Relaxed surfaces of Ba4Cs2Au21Ag2 (C2/m)

Miller indices refer to the conventional cell with roughly a = 10.0 Å, b = 5.8 Å, c = 24.9 Å, beta = 97.2°. A slab's termination, or an adsorbate's site, needn't be the most stable one. Unless it was free, the lattice is the bulk crystal's, which may come from another functional.

A (001) slab (2 Ag, 21 Au, 4 Ba and 2 Cs atoms), relaxed in r2SCAN with the first 21 atoms held:
29
Lattice="5.7629 0 0 -2.8815 5.0044 0 0 0 39.2385" pbc="T T F"
Au 0 0.255 12.738
Ba 2.881 1.908 12.732
Au 0 3.559 12.736
Au 0 1.913 15.045
Au -1.441 4.414 15.036
Au 1.441 4.414 15.036
Au 0 0.249 17.329
Ba 2.881 1.921 17.334
Au 0 3.592 17.33
Au 0 1.932 19.619
Au -1.441 4.435 19.619
Au 1.441 4.435 19.619
Au 0 0.272 21.909
Ba 2.881 1.944 21.904
Au 0 3.615 21.909
Au 0 1.951 24.194
Au -1.44 4.455 24.203
Au 1.44 4.455 24.203
Au 0 0.305 26.503
Ba 2.881 1.957 26.507
Au 0 3.609 26.501
Cs 2.881 1.852 8.109
Ag 0 1.895 10.434
Au -1.446 4.39 10.445
Au 1.446 4.39 10.445
Ag 0 1.97 28.805
Au -1.436 4.48 28.794
Au 1.436 4.48 28.794
Cs 2.881 2.013 31.129
